Relaxed structures from a DFT study of pyridine adsorbed on bare Ti(0001)

They can include metastable forms and reference structures, such as a clean host or a free molecule. Learned potentials proposed many of the starting structures, and made any amorphous part.

A slab (C5H5NTi64, net moment 6.4 μB), relaxed in r2SCAN+rVV10 with the first 32 atoms held:
75
Lattice="11.7103 0 0 -5.8552 10.1414 0 0 0 28" pbc="T T F"
Ti 0 1.69 5
Ti 2.928 1.69 5
Ti 5.855 1.69 5
Ti 8.783 1.69 5
Ti -1.464 4.226 5
Ti 1.464 4.226 5
Ti 4.391 4.226 5
Ti 7.319 4.226 5
Ti -2.928 6.761 5
Ti 0 6.761 5
Ti 2.928 6.761 5
Ti 5.855 6.761 5
Ti -4.391 9.296 5
Ti -1.464 9.296 5
Ti 1.464 9.296 5
Ti 4.391 9.296 5
Ti 1.464 0.845 7.313
Ti 4.391 0.845 7.313
Ti 7.319 0.845 7.313
Ti 10.246 0.845 7.313
Ti 0 3.381 7.313
Ti 2.928 3.381 7.313
Ti 5.855 3.381 7.313
Ti 8.783 3.381 7.313
Ti -1.464 5.916 7.313
Ti 1.464 5.916 7.313
Ti 4.391 5.916 7.313
Ti 7.319 5.916 7.313
Ti -2.928 8.451 7.313
Ti 0 8.451 7.313
Ti 2.928 8.451 7.313
Ti 5.855 8.451 7.313
Ti 0.001 1.691 9.723
Ti 4.376 4.215 9.723
Ti 7.321 4.218 9.731
Ti -0.01 6.629 9.683
Ti 5.849 6.767 9.73
Ti -1.583 9.352 9.683
Ti 1.605 9.378 9.667
Ti 5.848 1.561 9.8
Ti 2.968 1.725 9.781
Ti 8.737 1.738 9.783
Ti 1.516 4.245 9.782
Ti -1.52 4.25 9.793
Ti -2.854 6.803 9.769
Ti 2.813 6.818 9.8
Ti -4.399 9.235 9.792
Ti 4.41 9.231 9.783
Ti 0.08 8.498 11.646
Ti 1.451 0.844 11.903
Ti 10.248 0.846 11.894
Ti -0.007 3.37 11.903
Ti 5.844 3.359 11.877
Ti 4.366 5.916 11.876
Ti 7.334 5.925 11.889
Ti 2.958 3.397 11.982
Ti 8.738 3.405 11.988
Ti 5.854 8.4 11.988
Ti 4.38 0.727 12.071
Ti 7.311 0.741 12.067
Ti -1.397 6.001 12.067
Ti 1.356 5.965 12.073
Ti -2.821 8.467 12.066
Ti 2.833 8.496 12.067
N -1.181 7.77 13.163
C 1.247 7.677 13.544
C -0.047 9.918 13.543
C -0.081 6.933 13.657
C -1.356 9.14 13.657
C 1.282 9.192 13.694
H 5.765 0.661 14.194
H 1.991 7.199 14.195
H 1.841 9.515 14.573
H -0.279 6.53 14.658
H -1.803 9.171 14.658

A slab (C5H5NTi64, net moment 10.2 μB), relaxed in rev-vdW-DF2 with the first 32 atoms held:
75
Lattice="11.6682 0 0 -5.8341 10.1049 0 0 0 27.8992" pbc="T T F"
Ti 0 1.684 4.982
Ti 2.917 1.684 4.982
Ti 5.834 1.684 4.982
Ti 8.751 1.684 4.982
Ti -1.459 4.211 4.982
Ti 1.459 4.211 4.982
Ti 4.375 4.211 4.982
Ti 7.293 4.211 4.982
Ti -2.917 6.737 4.982
Ti 0 6.737 4.982
Ti 2.917 6.737 4.982
Ti 5.834 6.737 4.982
Ti -4.375 9.262 4.982
Ti -1.459 9.262 4.982
Ti 1.459 9.262 4.982
Ti 4.375 9.262 4.982
Ti 1.459 0.842 7.287
Ti 4.375 0.842 7.287
Ti 7.293 0.842 7.287
Ti 10.209 0.842 7.287
Ti 0 3.369 7.287
Ti 2.918 3.369 7.287
Ti 5.834 3.369 7.287
Ti 8.751 3.369 7.287
Ti -1.459 5.895 7.287
Ti 1.459 5.895 7.287
Ti 4.375 5.895 7.287
Ti 7.293 5.895 7.287
Ti -2.917 8.421 7.287
Ti 0 8.421 7.287
Ti 2.918 8.421 7.287
Ti 5.834 8.421 7.287
Ti -0.005 1.684 9.612
Ti -0.024 6.583 9.613
Ti -1.607 9.325 9.615
Ti 1.622 9.361 9.581
Ti 5.816 1.546 9.716
Ti 2.948 1.733 9.699
Ti 8.694 1.76 9.693
Ti -1.544 4.225 9.71
Ti 1.51 4.22 9.698
Ti 4.333 4.194 9.653
Ti 7.289 4.195 9.656
Ti -2.863 6.772 9.69
Ti 2.785 6.797 9.715
Ti 5.812 6.75 9.657
Ti -4.409 9.188 9.709
Ti 4.408 9.185 9.694
Ti 0.106 8.48 11.544
Ti 1.428 0.842 11.778
Ti 10.214 0.846 11.76
Ti -0.012 3.339 11.778
Ti 5.812 3.363 11.771
Ti 4.365 5.879 11.776
Ti 7.275 5.887 11.784
Ti 2.931 3.376 11.896
Ti 8.706 3.389 11.898
Ti 5.831 8.37 11.899
Ti 4.356 0.746 11.981
Ti 7.3 0.761 11.968
Ti 1.368 5.923 11.98
Ti -1.402 5.968 11.973
Ti -2.823 8.428 11.976
Ti 2.854 8.463 11.971
N -1.177 7.738 13.067
C 1.241 7.646 13.438
C -0.049 9.88 13.441
C -0.08 6.895 13.563
C -1.359 9.111 13.565
C 1.277 9.155 13.597
H 2.027 7.148 14.047
H 5.747 0.702 14.051
H 1.865 9.494 14.463
H -0.28 6.475 14.567
H -1.821 9.146 14.569

A slab (C5H5NTi64, net moment 3 μB), relaxed in vdW-DF2 with the first 32 atoms held:
75
Lattice="11.8977 0 0 -5.9488 10.3037 0 0 0 28.448" pbc="T T F"
Ti 0 1.717 5.08
Ti 2.975 1.717 5.08
Ti 5.949 1.717 5.08
Ti 8.924 1.717 5.08
Ti -1.487 4.294 5.08
Ti 1.487 4.294 5.08
Ti 4.461 4.294 5.08
Ti 7.436 4.294 5.08
Ti -2.975 6.869 5.08
Ti 0 6.869 5.08
Ti 2.975 6.869 5.08
Ti 5.949 6.869 5.08
Ti -4.461 9.445 5.08
Ti -1.487 9.445 5.08
Ti 1.487 9.445 5.08
Ti 4.461 9.445 5.08
Ti 1.487 0.859 7.43
Ti 4.461 0.859 7.43
Ti 7.436 0.859 7.43
Ti 10.41 0.859 7.43
Ti 0 3.435 7.43
Ti 2.975 3.435 7.43
Ti 5.949 3.435 7.43
Ti 8.924 3.435 7.43
Ti -1.487 6.011 7.43
Ti 1.487 6.011 7.43
Ti 4.461 6.011 7.43
Ti 7.436 6.011 7.43
Ti -2.975 8.586 7.43
Ti 0 8.586 7.43
Ti 2.975 8.586 7.43
Ti 5.949 8.586 7.43
Ti -0.004 1.715 9.801
Ti 4.423 4.27 9.842
Ti 7.436 4.275 9.848
Ti -0.019 6.71 9.804
Ti 5.933 6.879 9.847
Ti -1.634 9.507 9.804
Ti 1.66 9.546 9.758
Ti 5.932 1.579 9.913
Ti 3.004 1.758 9.891
Ti 8.872 1.787 9.886
Ti -1.565 4.305 9.901
Ti 1.538 4.299 9.892
Ti -2.919 6.901 9.879
Ti 2.847 6.922 9.913
Ti -4.491 9.371 9.9
Ti 4.497 9.364 9.886
Ti 0.121 8.657 11.743
Ti 1.449 0.863 12.014
Ti 10.416 0.861 11.994
Ti -0.015 3.399 12.014
Ti 5.928 3.435 12.009
Ti 4.451 5.992 12.008
Ti 7.427 6.005 12.018
Ti 2.989 3.442 12.124
Ti 8.882 3.457 12.129
Ti 5.948 8.539 12.129
Ti 4.441 0.77 12.226
Ti 7.433 0.776 12.205
Ti 1.4 6.037 12.228
Ti -1.43 6.086 12.209
Ti -2.881 8.599 12.208
Ti 2.901 8.624 12.205
N -1.176 7.908 13.302
C -0.082 7.047 13.838
C 1.254 7.794 13.779
C -1.375 9.285 13.838
C -0.06 10.069 13.778
C 1.267 9.318 13.882
H 5.855 0.622 14.46
H 1.979 7.337 14.46
H 1.903 9.686 14.687
H -0.318 6.63 14.825
H -1.853 9.29 14.825
